Relaxed point defects in LaPd2Pt3 (P6/mmm)

Each is one defect in a periodic cell, named by the atoms that it adds and removes. Nearby atoms may have rearranged, and its site needn't be the most stable one. Unless it was free, the lattice is the bulk crystal's, which may come from another functional.

One Pt vacancy (La9Pd18Pt26), relaxed in r2SCAN:
53
Lattice="0 9.2986 0 8.0528 -4.6493 0 0 0 -13.3419" pbc="T T T"
Pd 5.355 -3.088 -13.336
Pd 2.684 -1.496 -13.279
Pd 2.684 1.496 -13.279
Pd 0.013 3.088 -13.336
Pd 5.355 3.088 -13.336
Pd 0.013 6.211 -13.336
Pt 6.711 -2.325 -11.118
Pt 8.033 0 -11.118
Pt 1.367 2.314 -11.118
Pt 4.002 2.314 -11.118
Pt 6.711 2.325 -11.118
Pt 5.388 4.649 -11.118
Pt 1.367 6.985 -11.118
Pt 4.002 6.985 -11.118
Pd 2.684 -1.496 -8.958
Pd 2.684 1.496 -8.958
Pd 5.355 -3.088 -8.901
La 5.381 0 -8.879
Pd 0.013 3.088 -8.901
Pd 5.355 3.088 -8.901
La 2.684 4.649 -8.87
La 8.04 4.649 -8.879
Pd 0.013 6.211 -8.901
Pt 4.022 -2.313 -6.691
Pt 6.711 -2.325 -6.664
Pt 2.684 0 -6.693
Pt 1.346 2.313 -6.691
Pt 4.022 2.313 -6.691
Pt 6.711 2.325 -6.664
Pt 0.005 4.649 -6.677
Pt 5.363 4.649 -6.677
Pt 1.346 6.986 -6.691
Pd 2.684 -1.541 -4.447
La 5.384 0 -4.447
Pd 2.684 1.541 -4.447
Pd 0.034 3.094 -4.447
Pd 5.335 3.094 -4.447
La 2.684 4.649 -4.447
La 8.038 4.649 -4.447
Pd 0.034 6.205 -4.447
Pd 5.335 6.205 -4.447
Pt 4.022 -2.313 -2.203
Pt 6.711 -2.325 -2.231
Pt 2.684 0 -2.202
Pt 1.346 2.313 -2.203
Pt 4.022 2.313 -2.203
Pt 6.711 2.325 -2.231
Pt 0.005 4.649 -2.218
Pt 5.363 4.649 -2.218
Pt 1.346 6.986 -2.203
La 5.381 0 -0.015
La 2.684 4.649 -0.024
La 8.04 4.649 -0.015
